Relaxed structures: Fm-3m Au(110) on I-42d MgGeAs2(110)

4 cells of Au(110) on 1 of MgGeAs2(110), with [1-11] along [1-11]; the film is strained by +2.2% and −4.8% in the plane and +1.6% along its normal. The learned potential PET-MAD placed the film on the substrate, for up to three pairs of terminations. DFT then relaxed up to 6 Å on each side of the interface, with the rest of the substrate held and the rest of the film rigid, and the same atoms of each slab alone.

The interface (22 As, 32 Au, 11 Ge and 11 Mg atoms), relaxed in r2SCAN+rVV10:
76
Lattice="6.9503 0 0 -1.8666 6.695 0 0 0 48" pbc="T T F"
As 2.468 0.635 7.194
As 5.219 4.189 7.565
Mg 2.816 3.087 7.969
Ge -1.378 6.536 8.06
Mg 3.424 0.009 9.591
As 5.889 0.876 9.572
Ge -0.911 3.312 9.687
As 1.388 4.115 9.855
As 4.881 4.086 11.707
Ge 2.564 3.351 11.833
Mg 5.074 6.686 11.823
As 2.451 0.913 11.891
As 1.503 4.267 13.817
Ge 3.475 0 13.921
Mg -0.933 3.348 13.921
As 5.785 0.754 14.025
As 2.31 0.754 15.919
Ge 0 0 16.023
Mg 2.542 3.348 16.023
As 4.978 4.267 16.126
As 5.911 0.92 18.02
Mg 3.475 0 18.124
Ge -0.933 3.348 18.124
As 1.377 4.102 18.228
As 4.852 4.102 20.122
Mg 0 0 20.226
Ge 2.542 3.348 20.226
As 2.436 0.92 20.33
As 1.503 4.267 22.224
Ge 3.475 0 22.327
Mg -0.933 3.348 22.327
As 5.785 0.754 22.431
As 2.308 0.743 24.316
Mg 2.519 3.336 24.429
As 4.947 4.27 24.495
Ge 5.078 6.688 24.453
Mg 1.706 6.64 26.422
As 5.962 0.923 26.504
Ge -0.932 3.351 26.464
As 1.367 4.069 26.653
Ge 2.583 2.886 28.37
As 4.693 4.178 28.405
As 2.277 0.441 28.613
Mg 6.484 0.607 29.123
Au -0.827 3.349 30.285
Au 3.886 0.234 30.478
Au 1.564 2.082 30.557
Au 4.088 5.189 30.787
Au 1.618 4.413 31.944
Au 6.123 1.069 31.979
Au -0.477 6.136 31.963
Au 3.873 2.71 32.098
Au -0.681 3.585 33.407
Au 3.723 0.186 33.465
Au 1.509 1.884 33.507
Au 4.064 5.237 33.582
Au 6.105 1.076 34.951
Au 3.897 2.712 34.974
Au 1.677 4.389 34.955
Au -0.506 6.069 34.95
Au 3.731 0.218 36.445
Au 1.527 1.891 36.445
Au -0.678 3.565 36.445
Au 4.069 5.239 36.445
Au 6.103 1.052 37.882
Au 3.899 2.726 37.882
Au 1.695 4.4 37.882
Au -0.51 6.074 37.882
Au 3.73 0.213 39.481
Au 1.526 1.887 39.481
Au -0.678 3.561 39.481
Au 4.068 5.234 39.481
Au 6.107 1.048 40.778
Au 3.903 2.722 40.778
Au 1.699 4.396 40.778
Au -0.506 6.07 40.778

The slab of I-42d MgGeAs2(110) alone (22 As, 11 Ge and 11 Mg atoms), relaxed in r2SCAN+rVV10:
44
Lattice="6.9503 0 0 -1.8666 6.695 0 0 0 35.84" pbc="T T F"
As 2.468 0.635 6.99
As 5.219 4.189 7.361
Mg 2.816 3.087 7.765
Ge -1.378 6.536 7.856
Mg 3.424 0.009 9.387
As 5.889 0.876 9.368
Ge -0.911 3.312 9.483
As 1.388 4.115 9.651
As 4.881 4.086 11.503
Ge 2.564 3.351 11.629
Mg 5.074 6.686 11.619
As 2.451 0.913 11.687
As 1.503 4.267 13.613
Ge 3.475 0 13.717
Mg -0.933 3.348 13.717
As 5.785 0.754 13.821
As 2.31 0.754 15.715
Ge 0 0 15.819
Mg 2.542 3.348 15.819
As 4.978 4.267 15.922
As 5.911 0.92 17.816
Mg 3.475 0 17.92
Ge -0.933 3.348 17.92
As 1.377 4.102 18.024
As 4.852 4.102 19.918
Mg 0 0 20.022
Ge 2.542 3.348 20.022
As 2.436 0.92 20.126
As 1.503 4.267 22.02
Ge 3.475 0 22.123
Mg -0.933 3.348 22.123
As 5.785 0.754 22.227
As 2.319 0.74 24.149
Mg 2.546 3.361 24.227
Ge -1.86 6.675 24.203
As 4.998 4.247 24.336
As 5.907 0.909 26.183
Mg 3.452 0.078 26.447
Ge -0.905 3.336 26.351
As 1.4 4.147 26.481
Ge 2.804 2.918 27.983
Mg -1.564 6.488 28.079
As 4.988 3.873 28.472
As 2.587 0.803 28.852

The strained slab of Fm-3m Au(110) alone (32 Au atoms), relaxed in r2SCAN+rVV10:
32
Lattice="6.9503 0 0 -1.8666 6.695 0 0 0 24" pbc="T T F"
Au 3.732 0.205 6.947
Au 1.528 1.879 6.947
Au -0.676 3.553 6.947
Au 4.07 5.227 6.947
Au 6.105 1.043 8.233
Au 3.901 2.717 8.233
Au 1.696 4.39 8.233
Au -0.508 6.064 8.233
Au 3.73 0.207 9.819
Au 1.526 1.881 9.819
Au -0.678 3.555 9.819
Au 4.068 5.229 9.819
Au 6.103 1.045 11.234
Au 3.899 2.718 11.234
Au 1.695 4.392 11.234
Au -0.51 6.066 11.234
Au 3.73 0.208 12.756
Au 1.526 1.881 12.756
Au -0.679 3.555 12.756
Au 4.067 5.229 12.756
Au 6.102 1.042 14.194
Au 3.898 2.716 14.194
Au 1.694 4.39 14.194
Au -0.511 6.064 14.194
Au 3.729 0.203 15.793
Au 1.525 1.877 15.793
Au -0.679 3.551 15.793
Au 4.067 5.224 15.793
Au 6.106 1.039 17.089
Au 3.902 2.712 17.089
Au 1.698 4.386 17.089
Au -0.507 6.06 17.089
